Relaxed surfaces of BaPbO2 (P21/c)

Miller indices refer to the conventional cell with roughly a = 7.7 Å, b = 7.5 Å, c = 6.2 Å, beta = 92.0°. A slab's termination, or an adsorbate's site, needn't be the most stable one. Unless it was free, the lattice is the bulk crystal's, which may come from another functional.

A (100) slab (8 Ba, 16 O and 8 Pb atoms), relaxed in r2SCAN:
32
Lattice="6.1637 0 0 0 7.5176 0 0 0 28.9287" pbc="T T F"
Pb 1.675 0.918 7.927
Pb 4.757 2.841 7.927
O 6.153 1.611 9.197
O 3.071 2.148 9.197
O 5.09 4.469 9.279
O 2.008 6.807 9.279
Ba 1.532 4.351 9.775
Ba 4.614 6.925 9.775
Ba 1.535 0.599 11.531
Ba 4.616 3.16 11.531
O 4.164 0.694 12.003
O 1.082 3.065 12.003
O 3.078 5.384 12.142
O 6.159 5.892 12.142
Pb 1.397 4.659 13.387
Pb 4.479 6.618 13.387
Pb 1.413 0.9 15.542
Pb 4.495 2.859 15.542
O 5.897 1.625 16.786
O 2.815 2.133 16.786
O 4.81 4.453 16.926
O 1.729 6.824 16.926
Ba 1.276 4.357 17.398
Ba 4.358 6.919 17.398
Ba 1.278 0.592 19.154
Ba 4.36 3.166 19.154
O 3.885 0.71 19.649
O 0.803 3.049 19.649
O 2.821 5.37 19.732
O 5.903 5.907 19.732
Pb 1.135 4.677 21.002
Pb 4.217 6.6 21.002
